Relaxed structures: Aea2 Si2CN4(100) on Pm-3m CsPbF3(100)

2 cells of Si2CN4(100) on 3 of CsPbF3(100), with [001] along [010]; the film is strained by +3.4% and −0.7% in the plane and −1.6% along its normal. The learned potential PET-MAD placed the film on the substrate, for up to three pairs of terminations. DFT then relaxed up to 6 Å on each side of the interface, with the rest of the substrate held and the rest of the film rigid, and the same atoms of each slab alone.

The interface (14 C, 12 Cs, 36 F, 56 N, 12 Pb and 28 Si atoms), relaxed in r2SCAN+rVV10:
158
Lattice="4.8015 0 0 0 14.4045 0 0 0 50.4" pbc="T T F"
F 2.376 2.401 7.192
F 2.376 7.202 7.192
F 2.376 12.004 7.192
Cs 0.022 0.003 7.356
Cs 0.022 4.804 7.356
Cs 0.022 9.606 7.356
F 2.346 0.023 9.383
F 0.057 2.371 9.378
F 2.346 4.824 9.383
F 0.057 7.172 9.378
F 2.346 9.626 9.383
F 0.057 11.974 9.378
Pb 2.434 2.416 9.492
Pb 2.434 7.218 9.492
Pb 2.434 12.019 9.492
Cs 0 0 12.032
F 2.401 2.401 12.032
Cs 0 4.801 12.032
F 2.401 7.202 12.032
Cs 0 9.603 12.032
F 2.401 12.004 12.032
F 2.401 0 14.433
F 0 2.401 14.433
Pb 2.401 2.401 14.433
F 2.401 4.801 14.433
F 0 7.202 14.433
Pb 2.401 7.202 14.433
F 2.401 9.603 14.433
F 0 12.004 14.433
Pb 2.401 12.004 14.433
Cs 0 0 16.834
F 2.401 2.401 16.834
Cs 0 4.801 16.834
F 2.401 7.202 16.834
Cs 0 9.603 16.834
F 2.401 12.004 16.834
F 2.401 0 19.235
F 0 2.401 19.235
Pb 2.401 2.401 19.235
F 2.401 4.801 19.235
F 0 7.202 19.235
Pb 2.401 7.202 19.235
F 2.401 9.603 19.235
F 0 12.004 19.235
Pb 2.401 12.004 19.235
Cs 4.702 4.912 21.267
Cs 4.627 14.244 21.455
F 3.07 2.424 21.609
F 2.528 7.455 21.701
Cs 4.784 9.707 21.78
F 2.355 11.754 21.752
F 2.37 4.753 23.175
F 0.187 6.845 23.396
F 2.217 0.28 23.512
Pb 1.484 2.482 23.484
F 4.6 12.259 23.486
Pb 2.462 6.871 23.873
Pb 2.425 12.28 24.11
F 3.586 2.51 24.616
F 0.997 9.495 24.666
N 3.242 10.318 25.666
N 1.028 2.989 25.752
Si 4.276 2.497 26.119
Si 1.772 9.674 26.085
N 4.073 0.873 26.589
N 1.534 5.657 26.637
N 3.85 12.867 26.578
C 3.99 14.071 26.596
C 1.608 6.865 26.733
N 1.687 8.073 26.734
Si 1.736 3.957 26.926
Si 4.032 11.145 26.884
N 3.413 3.614 27.107
N 0.896 10.782 27.095
N 3.322 10.796 28.447
N 0.988 3.599 28.463
Si 4.126 4.016 28.644
Si 1.654 11.202 28.611
N 3.894 5.673 29.015
N 1.429 12.874 28.961
C 3.903 6.881 29.148
C 1.478 14.076 29.12
N 1.483 0.875 29.274
N 3.87 8.083 29.28
Si 1.705 2.541 29.624
Si 4.077 9.76 29.611
N 3.371 2.946 29.789
N 0.941 10.154 29.794
N 0.957 2.948 31.136
N 3.358 10.15 31.136
Si 4.089 2.548 31.31
Si 1.689 9.751 31.31
N 3.861 0.879 31.654
N 1.46 8.081 31.654
C 1.48 6.886 31.814
C 3.881 14.088 31.814
N 1.453 5.687 31.966
N 3.853 12.89 31.966
Si 1.688 4.012 32.298
Si 4.088 11.214 32.298
N 3.356 3.603 32.474
N 0.955 10.805 32.474
N 0.955 3.611 33.818
N 3.356 10.813 33.818
Si 4.088 4.007 33.994
Si 1.687 11.209 33.994
N 3.86 5.685 34.326
N 1.459 12.887 34.326
C 3.874 6.881 34.49
C 1.473 14.083 34.49
N 1.456 0.878 34.641
N 3.857 8.08 34.641
Si 1.686 2.549 34.976
Si 4.087 9.751 34.976
N 3.356 2.935 35.148
N 0.955 10.137 35.148
N 0.957 2.948 36.496
N 3.358 10.15 36.496
Si 4.089 2.548 36.67
Si 1.689 9.751 36.67
N 3.861 0.879 37.015
N 1.46 8.081 37.015
C 1.48 6.886 37.174
C 3.881 14.088 37.174
N 1.453 5.687 37.326
N 3.853 12.89 37.326
Si 1.688 4.012 37.658
Si 4.088 11.214 37.658
N 3.356 3.603 37.835
N 0.955 10.805 37.835
N 0.951 3.597 39.172
N 3.352 10.799 39.172
Si 4.087 3.993 39.355
Si 1.686 11.196 39.355
N 3.854 5.663 39.729
N 1.454 12.866 39.729
C 3.882 6.866 39.873
C 1.482 14.069 39.873
N 1.458 0.867 40.028
N 3.859 8.069 40.028
Si 1.684 2.537 40.34
Si 4.085 9.739 40.34
N 3.352 2.944 40.518
N 0.951 10.146 40.518
N 0.947 3.05 41.852
N 3.347 10.252 41.852
Si 4.072 2.71 42.122
Si 1.672 9.912 42.122
N 3.948 1 42.461
C 1.501 7.01 42.523
N 1.548 8.202 42.461
C 3.902 14.212 42.523
Si 1.931 4.222 42.621
N 1.36 5.79 42.565
Si 4.332 11.424 42.621
N 3.761 12.992 42.565
N 3.366 3.767 43.204
N 0.965 10.969 43.204

The strained slab of Aea2 Si2CN4(100) alone (14 C, 56 N and 28 Si atoms), relaxed in r2SCAN+rVV10:
98
Lattice="4.8015 0 0 0 14.4045 0 0 0 30.72" pbc="T T F"
N 0.96 2.836 6.63
N 3.361 10.039 6.629
N 3.799 0.775 7.231
Si 4.333 2.349 7.2
N 1.398 7.977 7.23
Si 1.932 9.551 7.2
C 1.497 6.758 7.314
C 3.898 13.96 7.314
N 1.537 5.566 7.403
N 3.938 12.768 7.403
Si 1.673 3.86 7.734
Si 4.074 11.062 7.734
N 3.348 3.504 8.002
N 0.947 10.707 8.002
N 0.952 3.612 9.334
N 3.353 10.814 9.334
Si 4.085 4.018 9.511
Si 1.685 11.22 9.511
N 3.846 5.685 9.83
N 1.445 12.887 9.83
C 3.873 6.89 9.98
C 1.472 14.092 9.98
N 1.45 0.893 10.124
N 3.851 8.095 10.124
Si 1.684 2.562 10.496
Si 4.085 9.764 10.496
N 3.351 2.959 10.679
N 0.951 10.161 10.679
N 0.952 2.948 12.02
N 3.353 10.15 12.02
Si 4.085 2.549 12.193
Si 1.684 9.751 12.193
N 3.856 0.879 12.538
N 1.455 8.082 12.538
C 1.475 6.887 12.697
C 3.876 14.089 12.697
N 1.448 5.688 12.849
N 3.849 12.89 12.849
Si 1.683 4.013 13.181
Si 4.084 11.215 13.181
N 3.351 3.603 13.358
N 0.95 10.805 13.358
N 0.95 3.611 14.701
N 3.351 10.813 14.701
Si 4.083 4.007 14.877
Si 1.683 11.21 14.877
N 3.855 5.685 15.21
N 1.454 12.888 15.21
C 3.869 6.882 15.373
C 1.469 14.084 15.373
N 1.452 0.878 15.524
N 3.853 8.08 15.524
Si 1.682 2.549 15.86
Si 4.082 9.751 15.86
N 3.351 2.936 16.031
N 0.951 10.138 16.031
N 0.952 2.948 17.38
N 3.353 10.15 17.38
Si 4.085 2.549 17.553
Si 1.684 9.751 17.553
N 3.856 0.879 17.898
N 1.455 8.082 17.898
C 1.475 6.887 18.058
C 3.876 14.089 18.058
N 1.448 5.688 18.209
N 3.849 12.89 18.209
Si 1.683 4.013 18.542
Si 4.084 11.215 18.542
N 3.351 3.603 18.718
N 0.95 10.805 18.718
N 0.947 3.598 20.055
N 3.347 10.8 20.055
Si 4.082 3.994 20.238
Si 1.681 11.196 20.238
N 3.85 5.664 20.613
N 1.449 12.866 20.613
C 3.878 6.867 20.756
C 1.477 14.069 20.756
N 1.454 0.867 20.912
N 3.855 8.069 20.912
Si 1.68 2.538 21.224
Si 4.08 9.74 21.224
N 3.348 2.945 21.401
N 0.947 10.147 21.401
N 0.942 3.05 22.735
N 3.343 10.252 22.735
Si 4.068 2.711 23.006
Si 1.667 9.913 23.006
N 3.944 1 23.344
N 1.543 8.202 23.344
N 1.355 5.79 23.448
C 1.497 7.011 23.406
N 3.756 12.993 23.448
C 3.898 14.213 23.406
Si 1.926 4.223 23.504
Si 4.327 11.425 23.504
N 3.361 3.767 24.088
N 0.961 10.969 24.088

The interface (14 C, 12 Cs, 36 F, 56 N, 12 Pb and 28 Si atoms), relaxed in r2SCAN+rVV10:
158
Lattice="4.8015 0 0 0 14.4045 0 0 0 50.4" pbc="T T F"
Pb 2.391 2.399 7.141
Pb 2.391 7.2 7.141
Pb 2.391 12.002 7.141
F 2.389 0.003 7.55
F 4.801 2.4 7.551
F 2.389 4.804 7.55
F 4.801 7.201 7.551
F 2.389 9.605 7.55
F 4.801 12.003 7.551
F 2.397 2.399 9.349
F 2.397 7.201 9.349
F 2.397 12.002 9.349
Cs 4.796 -0.001 9.489
Cs 4.796 4.801 9.489
Cs 4.796 9.602 9.489
F 2.401 0 11.839
F 0 2.401 11.839
Pb 2.401 2.401 11.839
F 2.401 4.801 11.839
F 0 7.202 11.839
Pb 2.401 7.202 11.839
F 2.401 9.603 11.839
F 0 12.004 11.839
Pb 2.401 12.004 11.839
Cs 0 0 14.24
F 2.401 2.401 14.24
Cs 0 4.801 14.24
F 2.401 7.202 14.24
Cs 0 9.603 14.24
F 2.401 12.004 14.24
F 2.401 0 16.641
F 0 2.401 16.641
Pb 2.401 2.401 16.641
F 2.401 4.801 16.641
F 0 7.202 16.641
Pb 2.401 7.202 16.641
F 2.401 9.603 16.641
F 0 12.004 16.641
Pb 2.401 12.004 16.641
Cs 0 0 19.042
F 2.401 2.401 19.042
Cs 0 4.801 19.042
F 2.401 7.202 19.042
Cs 0 9.603 19.042
F 2.401 12.004 19.042
F 2.409 0.142 20.991
F 0.001 2.447 21.027
F 2.398 4.812 20.977
F 4.634 11.862 21.011
Pb 2.413 2.432 21.292
F 4.751 7.08 21.319
Pb 2.353 7.17 21.434
F 2.413 9.719 21.432
Pb 2.414 12.09 21.396
Cs 4.69 9.698 23.408
Cs 4.715 4.843 23.505
F 3.261 12.467 23.649
F 2.311 6.407 23.657
Cs 0.711 14.138 23.988
F 2.559 2.125 24.541
N 0.046 2.56 25.726
N 2.482 9.783 25.705
Si 3.31 2.053 25.978
N 3.1 0.353 26.347
C 3.114 13.583 26.628
N 0.665 5.172 26.757
C 0.805 6.365 26.787
N 0.868 7.588 26.814
Si 1.359 9.188 26.761
Si 3.272 10.704 26.85
Si 0.772 3.41 26.934
N 3.094 12.403 26.928
N 2.442 3.035 27.125
N 0.093 10.321 27.209
N 2.328 9.983 28.353
N 0.05 3.049 28.501
Si 3.177 3.396 28.641
Si 0.753 10.7 28.753
N 2.938 5.047 29.081
C 2.976 6.242 29.225
N 0.535 0.319 29.304
N 0.719 12.308 29.253
C 0.641 13.524 29.268
N 2.967 7.446 29.383
Si 0.765 2.003 29.647
Si 3.153 9.103 29.659
N 2.436 2.352 29.82
N 4.793 9.592 29.843
N 0.021 2.374 31.169
N 2.421 9.576 31.169
Si 3.153 1.974 31.343
Si 0.752 9.176 31.343
N 2.924 0.305 31.687
N 0.523 7.507 31.687
C 0.543 6.312 31.847
C 2.944 13.514 31.847
N 0.516 5.113 31.999
N 2.917 12.316 31.999
Si 0.751 3.438 32.331
Si 3.152 10.64 32.331
N 2.419 3.029 32.507
N 0.018 10.231 32.507
N 0.018 3.036 33.851
N 2.419 10.239 33.851
Si 3.151 3.433 34.027
Si 0.751 10.635 34.027
N 2.923 5.111 34.359
N 0.522 12.313 34.359
C 2.937 6.307 34.523
C 0.537 13.509 34.523
N 0.52 0.304 34.673
N 2.921 7.506 34.673
Si 0.75 1.974 35.009
Si 3.15 9.177 35.009
N 2.419 2.361 35.181
N 0.019 9.563 35.181
N 0.021 2.374 36.53
N 2.421 9.576 36.53
Si 3.153 1.974 36.703
Si 0.752 9.176 36.703
N 2.924 0.305 37.048
N 0.523 7.507 37.048
C 0.543 6.312 37.207
C 2.944 13.514 37.207
N 0.516 5.113 37.359
N 2.917 12.316 37.359
Si 0.751 3.438 37.691
Si 3.152 10.64 37.691
N 2.419 3.029 37.868
N 0.018 10.231 37.868
N 0.015 3.023 39.205
N 2.416 10.225 39.205
Si 3.15 3.419 39.388
Si 0.75 10.621 39.388
N 2.918 5.089 39.762
N 0.517 12.291 39.762
C 2.946 6.292 39.906
C 0.545 13.494 39.906
N 0.522 0.292 40.061
N 2.923 7.495 40.061
Si 0.748 1.963 40.373
Si 3.148 9.165 40.373
N 2.416 2.37 40.551
N 0.015 9.572 40.551
N 0.01 2.475 41.885
N 2.411 9.678 41.885
Si 3.136 2.136 42.156
Si 0.735 9.338 42.156
N 3.012 0.425 42.494
N 0.611 7.628 42.494
N 0.423 5.216 42.598
C 0.565 6.436 42.556
N 2.824 12.418 42.598
C 2.966 13.638 42.556
Si 0.994 3.648 42.654
Si 3.395 10.85 42.654
N 2.429 3.192 43.237
N 0.029 10.395 43.237
